Relaxed surfaces of Sr3Bi4O9 (P21/m)

Miller indices refer to the conventional cell with roughly a = 7.4 Å, b = 6.1 Å, c = 27.2 Å, beta = 106.5°. A slab's termination, or an adsorbate's site, needn't be the most stable one. Unless it was free, the lattice is the bulk crystal's, which may come from another functional.

A (10-1) slab (32 Bi, 72 O and 24 Sr atoms), relaxed in r2SCAN+rVV10 with the first 84 atoms held:
128
Lattice="6.1471 0 0 0 25.938 0 0 0 33.0899" pbc="T T F"
O 1.537 9.001 12.042
Bi 1.537 6.902 12.158
O 3.131 18.841 12.223
O 6.09 18.841 12.223
Sr 4.61 0.89 12.425
Bi 4.61 14.723 12.405
Sr 1.537 20.848 12.418
O 0.059 2.815 12.5
O 3.015 2.815 12.5
O 1.537 13.219 12.683
O 4.61 12.244 13.093
O 3.132 22.649 13.276
O 6.088 22.649 13.276
Sr 4.61 4.616 13.358
Bi 1.537 10.74 13.371
Sr 1.537 24.574 13.351
O 0.057 6.622 13.553
O 3.016 6.622 13.553
Bi 4.61 18.562 13.618
O 4.61 16.463 13.734
Bi 1.537 14.567 14.245
O 3.134 0.25 14.417
O 6.087 0.25 14.417
Sr 1.537 2.24 14.587
Sr 4.61 8.215 14.631
Bi 4.61 22.112 14.58
O 0.03 10.224 14.759
O 3.044 10.224 14.759
O 1.537 20.116 15.014
Bi 1.537 17.997 15.104
Bi 4.61 11.936 15.245
O 3.077 13.743 15.336
O 6.143 13.743 15.336
O 3.132 4.043 15.443
O 6.089 4.043 15.443
Sr 1.537 5.969 15.537
Bi 4.61 25.877 15.802
O 4.61 23.761 15.919
Sr 4.61 15.625 16.282
Bi 1.537 21.752 16.357
O 0.06 17.624 16.485
O 3.014 17.624 16.485
O 3.133 7.602 16.605
O 6.087 7.602 16.605
Bi 4.61 3.475 16.733
Sr 1.537 9.601 16.808
O 1.537 1.465 17.171
Bi 1.537 25.287 17.288
Sr 4.61 19.257 17.553
O 0.058 21.183 17.647
O 3.015 21.183 17.647
O 0.004 11.483 17.754
O 3.07 11.483 17.754
Bi 1.537 13.29 17.845
Bi 4.61 7.229 17.985
O 4.61 5.11 18.076
O 3.103 15.002 18.331
O 6.117 15.002 18.331
Bi 1.537 3.114 18.51
Sr 1.537 17.011 18.459
Sr 4.61 22.986 18.503
O 0.061 24.976 18.673
O 3.013 24.976 18.673
Bi 4.61 10.66 18.845
O 1.537 8.763 19.356
Bi 1.537 6.664 19.472
O 3.131 18.604 19.537
O 6.09 18.604 19.537
Sr 4.61 0.652 19.739
Bi 4.61 14.486 19.719
Sr 1.537 20.611 19.732
O 0.059 2.577 19.814
O 3.015 2.577 19.814
O 1.537 12.982 19.997
O 4.61 12.007 20.407
O 3.132 22.411 20.59
O 6.088 22.411 20.59
Sr 4.61 4.378 20.672
Bi 1.537 10.503 20.685
Sr 1.537 24.337 20.665
O 0.057 6.385 20.867
O 3.016 6.385 20.867
Bi 4.61 18.325 20.932
O 4.61 16.225 21.048
Bi 1.537 18.153 7.741
O 1.537 20.194 7.805
Bi 1.537 21.906 8.982
O 0.045 17.793 9.107
O 3.029 17.793 9.107
Sr 4.61 15.962 9.255
O 1.537 1.623 9.961
Bi 1.537 25.509 9.96
Sr 4.61 19.526 10.208
O 0.053 21.456 10.318
O 3.021 21.456 10.318
O 3.163 12.131 10.44
O 6.058 12.131 10.44
Bi 1.537 13.474 10.56
O 3.139 15.38 11.048
O 6.082 15.38 11.048
Bi 1.537 3.299 11.163
Sr 1.537 17.261 11.17
Sr 4.61 23.201 11.29
O 0.056 25.145 11.335
O 3.017 25.145 11.335
Bi 4.61 11.042 11.374
Bi 1.537 14.185 21.716
O 3.13 0.081 21.755
O 6.091 0.081 21.755
Sr 1.537 2.026 21.8
Sr 4.61 7.966 21.92
Bi 4.61 21.928 21.927
O 0.066 9.846 22.042
O 3.008 9.846 22.042
Bi 4.61 11.752 22.53
O 0.089 13.095 22.65
O 2.985 13.095 22.65
O 3.126 3.77 22.772
O 6.094 3.77 22.772
Sr 1.537 5.7 22.882
O 4.61 23.603 23.129
Bi 4.61 25.655 23.13
Sr 1.537 9.264 23.835
O 3.118 7.434 23.983
O 6.103 7.434 23.983
Bi 4.61 3.32 24.107
O 4.61 5.033 25.285
Bi 4.61 7.073 25.349
